Relaxed surfaces of Ag45Bi30As2 (P-1)

Miller indices refer to the conventional cell with roughly a = 6.5 Å, b = 6.5 Å, c = 43.5 Å, alpha = 89.3°, beta = 87.7°, gamma = 89.2°. A slab's termination, or an adsorbate's site, needn't be the most stable one. Unless it was free, the lattice is the bulk crystal's, which may come from another functional.

A (001) slab (45 Ag, 2 As and 30 Bi atoms), relaxed in r2SCAN+rVV10 with the first 60 atoms held:
77
Lattice="6.4753 0 0 0.1324 6.5034 0 0 0 55.2888" pbc="T T F"
Ag 4.558 0.654 12.029
Ag 0.686 1.943 12.017
Ag 3.326 3.238 12.038
Ag 5.936 4.552 12.037
Ag 2.052 5.844 12.029
Ag 2.616 1.291 14.046
Ag 1.385 3.892 14.05
Ag 0 0.003 14.054
Ag 5.247 2.602 14.058
Ag 3.993 5.201 14.053
Ag 4.545 0.652 16.067
Ag 0.695 1.95 16.077
Ag 3.307 3.245 16.067
Ag 5.926 4.554 16.065
Ag 2.06 5.849 16.066
Ag 0 0 18.087
Ag 2.618 1.299 18.096
Ag 5.232 2.601 18.085
Ag 1.375 3.902 18.089
Ag 3.99 5.204 18.078
Ag 4.548 0.654 20.108
Ag 0.682 1.949 20.108
Ag 3.301 3.259 20.107
Ag 5.913 4.554 20.096
Ag 2.063 5.851 20.106
Ag 2.615 1.303 22.12
Ag 5.223 2.611 22.124
Ag 1.361 3.902 22.116
Ag 3.992 5.212 22.127
Ag 0.133 6.501 22.119
Ag 4.556 0.659 24.144
Ag 0.672 1.951 24.137
Ag 3.282 3.265 24.135
Ag 2.049 5.849 24.144
Ag 5.922 4.56 24.157
Ag 2.612 1.306 26.105
Ag 5.213 2.606 26.147
Ag 3.973 5.219 26.146
Ag 6.474 0.01 26.206
Ag 1.364 3.898 26.197
Bi 5.703 4.487 28.526
Bi 2.601 4.789 28.837
Bi 2.267 1.33 28.943
Bi 5.695 1.387 28.868
Bi 2.405 4.567 32.019
Bi 5.562 1.318 32.052
Bi 5.835 4.766 32.083
Bi 2.524 1.523 32.24
Bi 5.719 4.648 35.201
Bi 5.828 1.596 35.302
Bi 2.669 4.845 35.265
Bi 2.386 1.381 35.448
Bi 5.526 1.516 38.45
Bi 2.566 4.538 38.417
As 2.729 1.738 38.527
Bi 5.986 4.947 38.669
Bi 2.531 1.555 41.409
As 5.789 4.765 41.551
Bi 2.992 4.986 41.628
Bi 5.952 1.965 41.661
Bi 4.533 1.226 7.59
Bi 1.249 1.94 7.593
Bi 5.298 4.575 7.568
Bi 2.033 5.286 7.595
Ag 6.606 6.497 9.872
Ag 2.644 1.279 10.029
Ag 5.266 2.628 10.005
Ag 1.367 3.875 10.021
Ag 3.974 5.21 10.039
Bi 6.149 5.14 44.665
Bi 2.824 1.863 44.766
Bi 2.712 4.91 44.926
Bi 5.873 1.673 44.959
Bi 5.962 4.936 47.741
Bi 2.645 1.671 47.835
Bi 2.949 5.163 48.039
Bi 6.107 1.926 48.069
